Relaxed structures: Fm-3m SrO(100) on Fm-3m BaTe(100)

2 cells of SrO(100) on 1 of BaTe(100), with [010] along [011]; the film is strained by −3.6% and −3.6% in the plane and +2.1% along its normal. The learned potential PET-MAD placed the film on the substrate, for up to three pairs of terminations. DFT then relaxed up to 6 Å on each side of the interface, with the rest of the substrate held and the rest of the film rigid, and the same atoms of each slab alone.

The interface (6 Ba, 14 O, 14 Sr and 6 Te atoms), relaxed in r2SCAN+rVV10:
40
Lattice="4.9642 0 0 0 4.9642 0 0 0 50.4" pbc="T T F"
Te 0.005 0.005 6.984
Ba 2.488 2.485 7.063
Ba 0.006 0.006 10.464
Te 2.486 2.489 10.485
Te 0 0 13.986
Ba 2.482 2.482 13.986
Ba 0 0 17.497
Te 2.482 2.482 17.497
Te 0.004 0.003 20.99
Ba 2.487 2.485 20.996
Ba 0.011 0.008 24.486
Te 2.492 2.489 24.58
O 0.013 0.01 27.208
Sr 2.496 0.011 27.602
Sr 0.014 2.493 27.601
O 2.496 2.493 27.993
Sr 0.015 0.011 30.32
O 2.497 0.011 30.294
O 0.015 2.493 30.295
Sr 2.497 2.494 30.339
O 0.015 0.011 32.939
Sr 2.497 0.011 32.939
Sr 0.015 2.494 32.939
O 2.497 2.494 32.939
Sr 0.015 0.011 35.568
O 2.497 0.011 35.568
O 0.015 2.494 35.568
Sr 2.497 2.494 35.568
O 0.015 0.011 38.197
Sr 2.497 0.011 38.197
Sr 0.015 2.494 38.197
O 2.497 2.494 38.197
Sr 0.014 0.011 40.826
O 2.496 0.011 40.817
O 0.014 2.493 40.817
Sr 2.497 2.493 40.826
O 0.014 0.006 43.348
O 2.496 2.488 43.348
Sr 2.496 0.008 43.442
Sr 0.014 2.49 43.442

The strained slab of Fm-3m SrO(100) alone (14 O and 14 Sr atoms), relaxed in r2SCAN+rVV10:
28
Lattice="4.9642 0 0 0 4.9642 0 0 0 28.8" pbc="T T F"
Sr 0.018 2.496 6.55
O 0.018 0.013 6.622
Sr 2.5 0.014 6.551
O 2.501 2.496 6.621
O 2.5 0.015 9.125
O 0.018 2.497 9.125
Sr 0.018 0.015 9.155
Sr 2.5 2.497 9.154
O 0.019 0.016 11.772
Sr 2.501 0.016 11.772
Sr 0.019 2.498 11.772
O 2.501 2.498 11.772
Sr 0.019 0.016 14.401
O 2.501 0.016 14.401
O 0.019 2.498 14.401
Sr 2.501 2.498 14.401
O 0.019 0.016 17.03
Sr 2.501 0.016 17.03
Sr 0.019 2.498 17.03
O 2.501 2.498 17.03
O 2.5 0.015 19.65
O 0.018 2.497 19.65
Sr 0.019 0.015 19.659
Sr 2.501 2.497 19.659
O 0.018 0.01 22.181
O 2.5 2.492 22.181
Sr 2.5 0.013 22.275
Sr 0.018 2.495 22.275
